Relaxed structures from a DFT study of the reaction Si-O + HF → Si-F + H-O of one molecule with one Si-O bond in amorphous MgSiO3

They can include metastable forms, forms that only their symmetry keeps from distorting, and reference structures, such as a clean host or a free molecule. Many lattices were held, and may come from another functional. Learned potentials proposed many of the starting structures, and made any amorphous part.

A cell of the film after the reaction (1 F, 1 H, 22 Mg, 66 O and 22 Si atoms), relaxed in r2SCAN+rVV10:
112
Lattice="11.1061 0.2487 0.2754 0.2443 10.8023 -0.1162 0.2695 -0.1148 10.902" pbc="T T T"
Si 5.045 7.371 0.239
O 10.329 9.765 0.18
O 5.762 8.797 0.361
O 4.988 3.04 0.464
O 5.921 6.098 0.638
O 10.163 6.765 0.567
Mg 8.694 8.431 0.591
Si 3.974 1.799 0.692
O 4.7 0.412 0.789
O 9.313 1.555 0.776
O 9.156 4.323 0.863
O 1.452 6.816 1.025
Mg 7.76 2.884 1.233
Mg 3.868 9.63 1.171
O 3.831 7.58 1.328
Si 9.483 5.678 1.601
Mg 6.564 10.516 1.568
O 3.348 5.019 1.763
O 8.133 6.577 1.812
Si 2.761 6.455 1.929
Si 6.665 5.913 2.075
H 10.608 9.974 2.102
O 3.358 2.229 2.178
O 6.955 1.451 2.447
O 6.637 4.355 2.391
O 2.663 10.548 2.392
Mg 10.191 1.497 2.489
Mg 4.66 3.871 2.464
O 7.688 9.108 2.582
F 0.894 1.855 2.927
O 10.399 10.479 2.909
O 10.183 5.522 3.037
Si 2.427 1.223 3.082
O 5.16 9.531 3.06
O 6.065 6.914 3.239
O 2.443 6.833 3.465
Si 6.411 8.574 3.465
Si 7.481 1.706 3.934
O 9.025 2.238 3.913
Mg 9.128 9.611 4.122
O 10.105 7.917 4.195
Mg 0.986 7.771 4.347
Mg 3.5 9.915 4.251
O 4.466 4.314 4.399
Si 9.822 6.349 4.426
O 2.908 1.18 4.597
O 6.423 2.621 4.743
O 7.553 0.33 4.889
Mg 2.995 5.512 4.929
O 1.575 9.6 4.873
O 6.869 8.501 5.009
O 8.48 5.813 5.109
O 11.129 6.024 5.373
Si 5.44 3.663 5.487
O 1.815 3.924 5.503
Mg 6.686 6.553 5.468
Mg 9.897 1.851 5.695
O 4.206 8.963 5.776
O 10.157 10.538 5.813
Si 0.383 4.467 5.976
O 1.986 7.125 5.993
Si 0.64 10.23 6.008
Mg 2.368 2.167 6.184
O 10.252 3.703 6.249
O 6.384 4.681 6.319
O 4.408 6.442 6.361
Si 7.386 0.615 6.549
O 0.591 1.056 6.469
Si 3.418 7.743 6.462
O 5.715 0.625 6.632
O 4.469 2.853 6.59
Mg 8.36 4.317 6.592
Mg 6.066 9.136 6.71
O 8.218 1.966 6.846
O 7.804 10.082 7.328
O 6.942 7.225 7.414
O 0.576 9.334 7.383
O 0.637 5.078 7.526
Mg 0.586 7.241 7.483
O 9.69 7.669 7.538
Si 4.84 1.587 7.577
Mg 9.648 9.632 7.694
O 3.346 0.976 7.868
Mg 5.512 5.872 7.94
O 3.071 8.209 7.977
Si 8.373 7.014 8.245
O 8.542 5.384 8.342
O 1.964 2.934 8.394
O 5.338 9.466 8.549
Mg 10.72 1.576 8.584
Si 0.799 4.029 8.788
O 5.578 1.881 8.96
Si 2.368 1.48 9.112
Si 4.078 8.665 9.147
O 9.466 0.294 9.19
O 10.579 3.399 9.19
O 5.413 4.479 9.155
O 1.106 0.559 9.308
O 0.947 7.419 9.405
O 4.71 7.158 9.622
Mg 1.185 9.397 9.582
Mg 6.976 9.432 9.605
O 8.191 7.816 9.663
Mg 8.965 4.218 9.832
Si 5.97 3.219 9.875
O 1.172 4.875 10.097
O 7.515 3.079 10.25
O 3.171 9.344 10.281
O 3.071 1.779 10.506
Si 0.873 6.402 10.611
Si 9.352 0.092 10.801
O 8.109 10.268 10.964

A cell of the film after the reaction (1 F, 1 H, 22 Mg, 66 O and 22 Si atoms), relaxed in r2SCAN+rVV10:
112
Lattice="10.9945 -0.0301 -0.0708 -0.03 10.5955 -0.1813 -0.0711 -0.1812 11.2351" pbc="T T T"
O 2.858 8.125 0.04
Mg 2.621 1.436 0.184
O 4.001 10.556 0.171
O 4.248 3.781 0.345
Si 1.09 4.538 0.292
Mg 6.854 1.426 0.569
Si 9.357 3.507 0.609
O 8.159 4.609 0.908
Mg 4.248 5.761 1.03
Si 3.468 9.301 1.024
O 10.357 9.514 1.045
O 10.773 4.119 1.152
O 8.973 2.045 1.282
O 2.088 5.426 1.302
O 8.385 7.208 1.307
O 6.958 10.34 1.45
O 4.774 8.683 1.814
Si 4.419 3.112 1.861
F 6.207 5.889 1.887
Si 7.892 5.891 1.947
O 3.175 2.094 2.004
Mg 8.607 9.009 2.017
O 5.892 2.44 2.075
O 2.385 9.871 2.103
Si 5.96 9.621 2.481
Mg 0.5 10.191 2.61
O 4.277 4.458 2.71
Si 9.495 1.548 2.869
O 0.115 1.589 2.9
Si 1.818 5.988 2.878
O 0.543 7.026 2.85
O 9.091 0.054 3.332
Mg 3.425 0.629 3.28
O 3.125 6.838 3.36
O 7.906 5.416 3.5
O 6.902 8.76 3.453
O 5.298 0.17 3.667
O 8.659 2.611 3.731
Mg 5.861 4.834 3.67
Mg 6.778 1.702 3.807
O 1.506 4.742 3.811
Mg 1.186 2.862 3.874
O 9.206 7.918 3.898
Si 10.773 7.604 4.099
O 0.434 9.192 4.386
O 2.462 1.591 4.629
O 5.46 6.423 4.613
Mg 7.304 7.177 4.611
Si 3.954 6.991 4.836
O 6.316 3.366 4.904
Mg 8.463 9.676 4.876
Mg 8.479 4.074 5
O 4.068 8.516 5.345
O 0.031 6.655 5.431
Mg 5.516 9.927 5.393
O 7.369 0.717 5.58
O 0.353 3.355 5.688
Mg 1.316 5.165 5.784
O 3.128 6.092 5.93
O 10.852 0.755 6.011
O 7.055 8.629 6.014
Si 0.202 9.767 6
Si 3.162 1.678 6.067
O 3.961 3.124 6.175
O 8.055 5.938 6.239
Si 5.555 3.318 6.34
O 9.797 9.034 6.325
O 4.104 0.458 6.356
O 8.589 2.997 6.68
Si 0.391 2.162 6.767
Mg 9.733 7.11 6.774
Si 7.686 1.658 6.887
O 1.461 9.451 6.852
O 5.688 4.802 6.989
Mg 3.346 9.359 7.037
O 1.997 1.874 7.21
O 6.194 2.218 7.325
Si 7.002 5.67 7.468
Mg 3.716 5.341 7.632
Si 6.605 8.536 7.566
O 5.379 9.523 7.797
O 1.77 4.675 7.877
O 6.184 7 7.931
O 10.455 5.81 8.032
O 8.315 0.808 8.109
O 10.871 2.513 8.183
Mg 9.401 3.941 8.346
O 7.887 8.841 8.545
O 7.749 4.989 8.706
Si 0.914 5.731 8.782
Mg 2.328 2.992 8.856
O 2.037 6.933 8.862
O 4.078 4.025 9.011
O 3.085 9.313 9.036
Si 8.036 10.35 9.147
Mg 4.718 10.415 9.521
O 3.807 1.66 9.802
Si 2.118 8.296 9.777
Mg 10.646 1.665 9.897
O 0.537 8.65 10.032
O 9.521 -0.165 10.117
Si 4.686 3.011 10.097
O 6.773 0.135 10.182
O 9.348 3.111 10.263
O 0.607 5.356 10.335
H 5.523 6.777 10.329
O 6.257 2.84 10.392
Mg 6.93 4.678 10.413
O 5.413 5.911 10.737
O 1.55 3.026 10.769
Si 10.763 9.768 10.82
O 0.772 0.503 11.058

A cell of the film after the gas was taken out (22 Mg, 66 O and 22 Si atoms), relaxed in r2SCAN+rVV10:
110
Lattice="10.9945 -0.0301 -0.0708 -0.03 10.5955 -0.1813 -0.0711 -0.1812 11.2351" pbc="T T T"
O 2.879 8.141 0.014
Mg 2.62 1.465 0.148
O 4.026 -0.012 0.318
Si 1.177 4.519 0.268
O 4.277 3.838 0.384
Mg 6.888 1.435 0.559
Si 9.465 3.482 0.614
O 8.369 4.638 0.886
O 6.184 5.782 0.988
Si 3.478 9.325 0.993
O 10.918 4.009 1.146
O 10.378 9.541 1.073
O 9.019 2.034 1.297
O 2.119 5.443 1.304
O 8.362 7.267 1.306
Mg 4.26 5.84 1.418
O 6.959 10.341 1.426
Si 7.661 5.935 1.721
O 4.774 8.694 1.79
Si 4.458 3.106 1.862
O 3.194 2.104 1.973
Mg 8.602 9.029 1.997
O 5.92 2.42 2.075
O 2.404 9.884 2.087
Si 5.956 9.639 2.46
Mg 0.534 10.181 2.62
O 4.301 4.396 2.804
O 0.533 7.056 2.845
Si 9.504 1.55 2.886
O 0.125 1.552 2.949
Si 1.775 5.996 2.856
O 9.026 0.077 3.347
Mg 3.432 0.657 3.261
O 7.632 5.48 3.315
O 3.149 6.802 3.278
O 6.865 8.799 3.475
O 5.293 0.187 3.646
O 8.686 2.637 3.743
Mg 6.819 1.666 3.804
O 1.479 4.762 3.804
Mg 5.858 4.763 3.759
Mg 1.189 2.875 3.858
O 9.172 7.907 3.913
Si 10.738 7.604 4.095
O 0.403 9.19 4.383
Mg 7.278 7.16 4.514
O 2.495 1.635 4.621
O 5.424 6.421 4.57
Si 3.93 6.99 4.799
O 6.325 3.292 4.945
Mg 8.44 9.648 4.881
Mg 8.449 4.065 5.021
O 4.026 8.516 5.297
Mg 5.513 9.892 5.348
O 0.008 6.647 5.418
O 7.378 0.692 5.609
O 0.371 3.352 5.679
Mg 1.294 5.165 5.78
O 3.107 6.088 5.888
O 10.854 0.752 6.011
O 7.033 8.573 6.003
Si 0.187 9.762 5.998
Si 3.167 1.671 6.073
O 8.056 5.876 6.246
O 4.11 0.444 6.334
O 3.972 3.11 6.263
O 9.785 9.027 6.334
Si 5.577 3.258 6.387
O 8.572 2.992 6.707
Si 0.399 2.161 6.758
Mg 9.721 7.096 6.773
O 1.454 9.432 6.832
Si 7.704 1.629 6.913
O 5.711 4.762 6.981
Mg 3.337 9.354 7.021
O 2 1.858 7.215
O 6.208 2.167 7.381
Si 7.006 5.638 7.494
Mg 3.75 5.335 7.58
Si 6.575 8.496 7.553
O 5.352 9.487 7.78
O 1.818 4.677 7.879
O 6.156 6.959 7.921
O 10.479 5.789 8.021
O 8.362 0.786 8.13
O 10.862 2.522 8.157
Mg 9.398 3.944 8.38
O 7.856 8.812 8.53
Mg 2.409 3.012 8.842
O 7.716 4.995 8.781
Si 0.939 5.725 8.781
O 2.029 6.956 8.843
O 3.055 9.359 9.02
O 4.184 4.189 9.112
Si 8.023 10.31 9.146
Mg 4.749 -0.159 9.673
Mg 10.568 1.575 9.794
O 3.857 1.734 9.76
Si 2.117 8.315 9.763
O 9.467 10.373 9.954
Si 4.723 3.074 10.145
O 0.54 8.651 10.056
O 6.762 0.137 10.161
O 9.404 3.066 10.263
O 0.637 5.345 10.333
O 6.288 2.85 10.432
Mg 7.013 4.644 10.575
O 1.683 3.053 10.727
Si 10.768 9.773 10.838
O 0.75 0.531 11.021

A cell of the film with the gas or its products, at a minimum along the reaction's path (1 F, 1 H, 22 Mg, 66 O and 22 Si atoms), relaxed in r2SCAN+rVV10:
112
Lattice="11.1061 0.2487 0.2754 0.2443 10.8023 -0.1162 0.2695 -0.1148 10.902" pbc="T T T"
O 7.774 10.345 0.2
Si 4.947 7.278 0.277
O 10.267 9.744 0.326
O 5.748 8.653 0.426
O 10.073 6.65 0.541
O 4.855 2.944 0.552
O 5.782 5.985 0.707
Mg 8.661 8.425 0.716
Si 3.824 1.693 0.784
O 4.609 0.326 0.881
O 9.204 1.541 0.886
O 1.338 6.724 1.038
O 9.317 4.123 1.075
Mg 7.548 2.764 1.308
O 3.705 7.492 1.313
Mg 3.774 9.548 1.305
Si 9.467 5.608 1.662
Mg 6.456 10.431 1.686
O 3.246 4.934 1.769
O 8.045 6.381 1.755
Si 2.654 6.365 1.941
Si 6.575 5.76 2.108
O 3.151 2.165 2.214
Mg 10.198 2.543 2.196
O 6.529 4.207 2.425
O 2.558 10.529 2.446
O 6.843 1.365 2.509
Mg 4.488 3.753 2.531
O 7.674 8.993 2.616
O 5.08 9.229 2.983
Si 2.073 1.223 3.131
O 0.553 1.814 3.093
O 10.169 5.559 3.099
O 6.092 6.748 3.331
O 2.367 6.737 3.476
Si 6.382 8.417 3.46
O 8.908 2.451 3.764
Si 7.478 1.733 3.924
O 10.065 7.937 4.274
Mg 3.547 10.042 4.296
F 5.017 0.422 4.375
Mg 1.005 7.736 4.411
O 4.459 4.302 4.469
Si 9.814 6.358 4.515
O 2.671 1.218 4.623
Mg 8.844 9.438 4.567
H 5.278 1.302 4.666
O 6.303 2.521 4.782
O 7.613 0.423 4.921
O 1.675 9.512 4.914
Mg 3 5.517 4.974
O 6.918 8.455 5.002
Mg 10.392 1.924 5.09
O 8.494 5.777 5.195
O 10.318 10.702 5.223
O 11.162 6.052 5.409
Si 5.413 3.642 5.566
O 1.867 3.947 5.558
Mg 6.682 6.484 5.553
O 4.287 8.983 5.798
Si 0.568 10.219 5.84
Si 0.412 4.458 5.971
O 2.063 7.085 6.033
O 10.317 3.663 6.125
Mg 2.325 2.144 6.236
O 6.409 4.601 6.389
O 4.487 6.471 6.403
O 0.579 0.999 6.45
Si 3.478 7.773 6.474
Si 7.552 0.663 6.589
O 4.477 2.76 6.64
Mg 8.418 4.136 6.662
Mg 6.145 9.163 6.729
O 5.887 0.595 6.851
O 8.3 2.018 6.973
O 8.093 9.987 7.057
O 11.401 9.538 7.434
O 0.595 5.005 7.548
O 6.967 7.163 7.476
Mg 0.62 7.251 7.47
O 9.722 7.477 7.558
Si 4.871 1.533 7.679
O 3.38 0.888 7.923
Mg 5.505 5.838 8.016
O 3.065 8.265 7.977
Mg 9.581 9.375 8.136
Si 8.393 6.912 8.29
Mg 10.592 1.436 8.438
O 1.936 2.833 8.399
O 8.5 5.289 8.491
O 5.384 9.422 8.598
Si 0.759 3.923 8.774
Si 2.312 1.356 9.11
O 5.549 1.875 9.077
O 1.039 0.428 9.248
O 10.552 3.265 9.195
O 5.258 4.454 9.237
Si 4.078 8.654 9.168
O 9.373 0.241 9.327
O 0.888 7.429 9.444
O 4.672 7.123 9.629
O 8.303 7.929 9.613
Mg 6.903 9.36 9.794
Mg 8.983 4.075 9.935
Mg 1.192 9.382 9.931
Si 5.843 3.224 9.995
O 1.1 4.812 10.073
O 3.186 9.301 10.337
O 7.396 3.184 10.401
O 2.97 1.643 10.533
Si 0.796 6.334 10.594
Si 9.534 10.869 10.829

A cell of the film with the gas or its products, at a minimum along the reaction's path (1 F, 1 H, 22 Mg, 66 O and 22 Si atoms), relaxed in r2SCAN+rVV10:
112
Lattice="11.1061 0.2487 0.2754 0.2443 10.8023 -0.1162 0.2695 -0.1148 10.902" pbc="T T T"
O 7.767 10.35 0.214
Si 4.938 7.28 0.27
O 10.271 9.751 0.299
O 5.715 8.667 0.428
O 4.837 2.962 0.548
O 10.094 6.653 0.547
Si 3.823 1.698 0.738
O 5.788 5.995 0.684
Mg 8.675 8.43 0.733
O 9.184 1.544 0.847
O 4.614 0.338 0.857
O 1.362 6.67 1.047
O 9.335 4.123 1.069
Mg 7.548 2.763 1.32
O 3.706 7.496 1.321
Mg 3.807 9.553 1.28
Si 9.475 5.608 1.658
O 8.052 6.381 1.733
Mg 6.46 10.467 1.713
O 3.295 4.938 1.857
Si 2.676 6.363 1.971
Si 6.579 5.767 2.084
O 3.126 2.161 2.162
Mg 10.195 2.51 2.161
O 6.543 4.218 2.402
O 6.747 1.427 2.547
Mg 4.54 3.715 2.544
O 2.632 10.518 2.509
O 7.702 8.985 2.586
O 5.143 9.271 2.987
Si 2.067 1.228 3.066
O 0.551 1.768 3.065
O 10.163 5.569 3.102
O 6.092 6.759 3.302
Si 6.43 8.415 3.443
O 2.386 6.772 3.497
O 8.94 2.353 3.69
Si 7.46 1.743 3.941
O 10.065 7.947 4.29
Mg 3.664 9.915 4.258
Mg 1.012 7.758 4.433
F 4.807 0.611 4.528
O 4.511 4.238 4.485
Si 9.808 6.368 4.517
H 3.78 1.235 4.554
O 2.683 1.418 4.584
Mg 8.853 9.433 4.68
O 7.597 0.415 4.912
O 6.634 2.725 4.926
O 1.751 9.548 4.923
Mg 3.05 5.502 4.972
O 6.941 8.434 4.989
Mg 10.364 1.905 5.072
O 8.486 5.775 5.193
O 10.369 10.689 5.204
O 11.155 6.065 5.411
Si 5.484 3.626 5.597
O 1.871 3.974 5.562
Mg 6.678 6.483 5.567
O 4.331 8.936 5.808
Si 0.611 10.229 5.836
Si 0.406 4.469 5.96
O 2.056 7.09 6.042
O 10.317 3.666 6.09
Mg 2.315 2.209 6.312
O 0.609 1.015 6.425
O 4.46 6.441 6.41
O 6.376 4.65 6.484
Si 3.476 7.758 6.487
Si 7.606 0.636 6.578
O 4.519 2.72 6.627
Mg 8.398 4.129 6.614
Mg 6.178 9.15 6.729
O 5.973 0.574 6.939
O 8.173 9.923 6.944
O 8.468 1.917 7.014
O 11.42 9.529 7.414
O 0.575 5 7.543
Mg 0.621 7.229 7.475
O 6.966 7.186 7.482
O 9.729 7.462 7.582
Si 4.894 1.509 7.682
O 3.381 0.884 7.902
Mg 5.509 5.828 8.014
O 3.066 8.289 7.976
Mg 9.598 9.357 8.123
Mg 10.473 1.464 8.349
Si 8.387 6.91 8.303
O 1.93 2.832 8.375
O 8.485 5.287 8.492
O 5.394 9.429 8.603
Si 0.745 3.915 8.765
Si 2.289 1.341 9.079
O 5.521 1.889 9.096
O 1.002 0.434 9.198
O 10.538 3.261 9.182
Si 4.081 8.668 9.168
O 9.339 0.218 9.301
O 5.234 4.473 9.259
O 0.915 7.414 9.45
O 4.657 7.132 9.627
O 8.295 7.926 9.627
Mg 6.899 9.357 9.818
Mg 8.975 4.077 9.936
Mg 1.185 9.385 9.879
Si 5.833 3.242 9.998
O 1.1 4.794 10.065
O 3.18 9.32 10.332
O 7.386 3.189 10.407
O 2.95 1.626 10.505
Si 0.816 6.318 10.599
Si 9.522 10.864 10.805

A cell of the film after the reaction (1 F, 1 H, 22 Mg, 66 O and 22 Si atoms), relaxed in r2SCAN+rVV10:
112
Lattice="11.1061 0.2487 0.2754 0.2443 10.8023 -0.1162 0.2695 -0.1148 10.902" pbc="T T T"
O 7.724 10.396 0.126
Si 4.94 7.347 0.194
O 5.717 8.735 0.352
O 4.802 2.951 0.541
O 10.07 6.666 0.528
O 5.806 6.06 0.573
Mg 8.631 8.445 0.626
Si 3.725 1.725 0.721
O 4.506 0.354 0.812
O 9.182 1.531 0.854
O 9.183 4.134 0.955
O 1.363 6.65 1.027
Mg 7.501 2.747 1.242
Mg 3.657 9.601 1.177
O 3.706 7.548 1.254
Si 9.402 5.592 1.579
Mg 6.378 10.473 1.598
O 8.021 6.437 1.73
O 3.368 4.984 1.828
Si 2.706 6.39 1.923
Si 6.528 5.814 2.007
O 3.086 2.16 2.182
Mg 10.215 2.428 2.206
O 6.519 4.258 2.309
O 2.465 10.477 2.415
O 6.744 1.385 2.527
Mg 4.54 3.692 2.522
O 7.616 9.031 2.565
O 10.105 5.44 3.016
O 5.077 9.45 3.017
Si 2.086 1.178 3.128
O 0.568 1.776 3.176
O 5.971 6.826 3.187
Si 6.303 8.473 3.402
O 2.422 6.794 3.453
O 8.972 2.221 3.723
Si 7.464 1.675 3.928
O 10.011 7.883 4.084
Mg 3.377 9.897 4.236
O 4.548 4.232 4.444
Si 9.779 6.312 4.39
Mg 0.938 7.636 4.358
Mg 8.717 9.298 4.403
O 2.821 1.087 4.569
O 6.621 2.698 4.827
O 7.529 0.348 4.934
Mg 3.075 5.452 4.882
O 6.878 8.413 4.933
O 1.396 9.458 4.865
O 8.45 5.793 5.109
Mg 10.385 2.017 5.181
O 11.157 6.077 5.271
O 1.891 3.928 5.476
Mg 6.612 6.454 5.501
Si 5.496 3.577 5.562
O 4.193 8.784 5.607
O 9.971 10.452 5.658
Si 0.465 4.521 5.883
O 10.327 3.797 6.02
O 1.987 7.009 5.997
Si 0.452 10.136 5.966
Mg 2.437 2.091 6.171
O 0.56 0.931 6.334
F 5.068 0.161 6.429
O 6.402 4.614 6.431
O 4.419 6.356 6.378
Si 3.415 7.654 6.416
Si 8.11 0.514 6.513
O 4.532 2.658 6.55
Mg 8.447 4.262 6.543
Mg 6.094 9.124 6.646
O 9.005 1.837 6.821
O 7.923 9.952 7.187
O 6.712 1.465 7.317
O 6.912 7.172 7.409
O 0.601 5.057 7.467
Mg 0.591 7.195 7.472
O 9.689 7.483 7.481
Si 4.936 1.386 7.561
O 11.458 9.524 7.642
O 3.305 0.928 7.856
O 3.04 8.248 7.885
Mg 5.494 5.778 7.971
H 7.147 1.823 8.11
Si 8.345 6.934 8.213
Mg 9.53 9.344 8.187
Mg 10.5 1.547 8.304
O 1.893 2.895 8.315
O 8.447 5.315 8.432
O 5.33 9.463 8.506
Si 0.718 3.966 8.702
Si 2.268 1.421 9.035
O 5.235 1.781 9.132
O 10.483 3.351 9.098
Si 4.032 8.683 9.075
O 9.282 0.337 9.231
O 0.952 0.541 9.151
O 5.239 4.416 9.208
O 0.898 7.399 9.422
O 8.275 7.966 9.53
O 4.649 7.168 9.559
Mg 1.117 9.419 9.599
Mg 6.877 9.432 9.668
Si 5.734 3.133 9.937
Mg 8.877 4.059 9.861
O 1.063 4.809 10.028
O 7.328 3 10.24
O 3.107 9.337 10.211
O 2.831 1.706 10.515
Si 0.798 6.324 10.584
Si 9.243 0.106 10.843
O 10.478 9.63 11.018

A cell of the film with the gas or its products, at a minimum along the reaction's path (1 F, 1 H, 22 Mg, 66 O and 22 Si atoms), relaxed in r2SCAN+rVV10:
112
Lattice="10.9945 -0.0301 -0.0708 -0.03 10.5955 -0.1813 -0.0711 -0.1812 11.2351" pbc="T T T"
O 2.784 8.197 -0.062
Mg 2.586 1.473 0.074
Si 1.147 4.566 0.203
O 3.984 -0.006 0.266
O 4.244 3.867 0.401
Mg 6.807 1.391 0.524
Si 9.446 3.497 0.628
O 8.294 4.61 0.885
Si 3.42 9.336 0.94
O 10.323 9.535 0.948
O 10.89 4.06 1.092
O 9.043 2.022 1.236
O 2.082 5.467 1.249
O 8.268 7.237 1.222
O 6.932 10.313 1.39
Mg 4.175 5.777 1.538
O 6.077 5.702 1.562
O 4.72 8.711 1.732
Si 7.662 5.91 1.785
O 3.122 2.056 1.897
Si 4.384 3.063 1.857
Mg 8.562 9.016 1.895
O 5.867 2.397 2.013
O 2.342 9.864 2.056
Si 5.898 9.639 2.42
Mg 0.441 10.212 2.509
Si 9.498 1.554 2.84
Si 1.755 6.041 2.801
O 0.518 7.119 2.776
O 0.12 1.599 2.91
O 4.173 4.246 2.9
Mg 3.366 0.648 3.216
O 3.219 6.729 3.161
O 9.08 0.053 3.257
O 7.851 5.465 3.379
Mg 5.91 4.784 3.476
O 6.78 8.834 3.489
O 5.231 0.206 3.576
Mg 6.754 1.701 3.74
O 8.637 2.621 3.662
O 1.398 4.822 3.741
Mg 1.216 2.916 3.815
O 9.107 7.995 3.766
Si 10.627 7.58 4.003
O 0.331 9.233 4.32
O 5.471 6.349 4.472
Mg 7.258 7.159 4.494
O 2.462 1.625 4.593
H 1.603 8.592 4.663
O 6.302 3.354 4.822
Si 3.985 6.915 4.754
Mg 8.403 9.668 4.785
Mg 8.437 4.143 4.866
F 1.945 7.719 4.968
O 10.748 6.531 5.22
O 4.2 8.421 5.329
Mg 5.545 9.876 5.259
O 7.361 0.71 5.497
O 0.405 3.399 5.649
Mg 1.274 5.236 5.705
O 3.209 5.922 5.805
O 10.775 0.828 5.966
Si 3.164 1.658 6.033
O 7.067 8.592 5.986
Si 0.124 9.856 5.96
O 3.965 3.094 6.224
O 8.03 5.931 6.169
O 4.111 0.423 6.26
Si 5.565 3.307 6.258
O 9.765 9.056 6.275
O 8.604 3.008 6.545
Si 0.406 2.202 6.714
Mg 9.642 7.133 6.725
O 1.467 9.593 6.694
Si 7.705 1.668 6.784
O 5.694 4.782 6.927
Mg 3.363 9.346 6.955
O 1.992 1.861 7.18
O 6.226 2.226 7.253
Si 6.989 5.662 7.399
Mg 3.764 5.287 7.53
Si 6.58 8.515 7.526
O 5.352 9.495 7.772
O 1.817 4.7 7.852
O 10.499 5.834 7.923
O 6.184 6.974 7.907
O 8.32 0.829 8.027
O 10.851 2.566 8.114
Mg 9.475 4.019 8.092
O 7.87 8.853 8.491
O 7.794 4.964 8.595
Si 0.942 5.768 8.72
Mg 2.411 3.032 8.797
O 1.997 7.022 8.751
O 3.009 9.421 8.939
O 4.156 4.218 9.106
Si 8 10.371 9.062
Mg 4.719 -0.129 9.621
Si 2.069 8.377 9.678
Mg 10.558 1.685 9.787
O 3.824 1.779 9.752
O 0.482 8.719 9.913
O 9.475 -0.116 10.046
O 6.745 0.168 10.099
Si 4.686 3.125 10.156
O 9.289 3.156 10.242
Mg 7.466 4.225 10.285
O 0.615 5.403 10.274
O 6.239 2.811 10.415
O 1.608 3.079 10.66
Si 10.721 9.818 10.732
O 0.715 0.568 10.979

A cell of the film after the reaction (1 F, 1 H, 22 Mg, 66 O and 22 Si atoms), relaxed in r2SCAN+rVV10:
112
Lattice="10.9945 -0.0301 -0.0708 -0.03 10.5955 -0.1813 -0.0711 -0.1812 11.2351" pbc="T T T"
O 2.95 8.182 0.024
Mg 2.619 1.524 0.116
Si 1.151 4.585 0.214
O 4.032 0.084 0.329
O 4.24 3.755 0.316
O 6.142 5.907 0.429
Mg 6.907 1.478 0.526
Si 9.416 3.579 0.619
O 8.269 4.684 0.857
O 10.435 9.491 0.946
Mg 4.304 5.755 1.028
O 8.326 7.354 1.046
Si 3.524 9.391 0.999
O 10.896 4.098 1.099
O 9.041 2.075 1.246
O 2.158 5.453 1.253
Si 7.461 6.098 1.418
O 7.045 10.501 1.51
Si 4.438 3.155 1.842
O 4.855 8.796 1.76
Mg 8.657 9.018 1.89
O 5.84 2.388 2.022
O 3.094 2.229 2.05
O 2.425 9.916 2.087
Si 6.023 9.716 2.472
O 4.355 4.549 2.634
Mg 0.461 10.147 2.581
Si 9.559 1.472 2.796
O 0.177 1.615 2.825
Si 1.86 5.978 2.84
O 0.492 6.878 2.813
O 7.122 5.845 2.956
O 9.337 10.511 3.084
Mg 3.439 0.668 3.304
O 3.076 6.932 3.347
Mg 1.521 2.864 3.367
O 6.994 8.854 3.401
O 5.298 0.196 3.681
O 8.628 2.384 3.725
Si 10.222 6.555 3.739
Mg 6.737 1.733 3.777
O 1.675 4.723 3.811
Mg 5.764 4.877 3.838
O 9.714 5.082 3.764
O 9.201 7.759 3.886
Mg 7.211 7.18 4.456
H 1.722 9.12 4.53
O 0.86 9.573 4.451
O 2.54 1.774 4.61
O 5.339 6.513 4.74
O 6.038 3.233 4.839
Mg 8.461 9.624 4.771
Si 3.853 7.098 4.853
Mg 9.333 3.684 4.961
O 3.884 8.657 5.283
F 0.078 6.623 5.369
Mg 5.5 10.01 5.427
O 7.376 0.696 5.564
O 0.228 3.428 5.741
Mg 1.424 5.04 5.782
O 6.99 8.64 5.934
O 3.028 6.209 5.956
Si 0.235 9.858 6.02
O 10.792 0.818 6.088
Si 3.14 1.781 6.086
O 9.838 9.054 6.139
O 8.056 6.135 6.247
O 4.059 0.539 6.354
O 3.91 3.21 6.41
Si 5.538 3.303 6.358
O 8.616 2.975 6.659
Mg 9.669 7.224 6.745
Si 0.349 2.219 6.803
Si 7.701 1.644 6.858
O 5.748 4.812 6.914
O 1.395 9.476 6.994
Mg 3.308 9.46 7.056
O 1.944 1.917 7.198
O 6.221 2.219 7.329
Si 7.013 5.738 7.415
Si 6.57 8.531 7.49
Mg 3.8 5.449 7.616
O 5.39 9.585 7.716
O 1.842 4.702 7.855
O 10.567 5.929 7.911
O 6.092 7.014 7.897
O 8.325 0.809 8.1
O 10.86 2.596 8.213
Mg 9.408 3.997 8.325
O 7.892 8.821 8.434
O 7.761 5.044 8.656
Si 0.988 5.792 8.727
Mg 2.415 3.055 8.812
O 2.169 6.942 8.859
O 3.162 9.363 9.034
O 4.219 4.239 9.111
Si 8.049 10.306 9.097
Mg 4.803 -0.125 9.666
O 3.841 1.747 9.668
Si 2.21 8.323 9.756
Mg 10.554 1.66 9.852
O 9.519 10.381 9.863
O 0.627 8.657 9.971
Si 4.735 3.059 10.075
O 6.811 0.085 10.176
O 9.346 3.164 10.254
O 0.629 5.408 10.271
O 6.29 2.797 10.366
Mg 7.091 4.561 10.383
O 1.652 3.098 10.697
Si 10.826 9.773 10.735
O 0.783 0.55 10.96
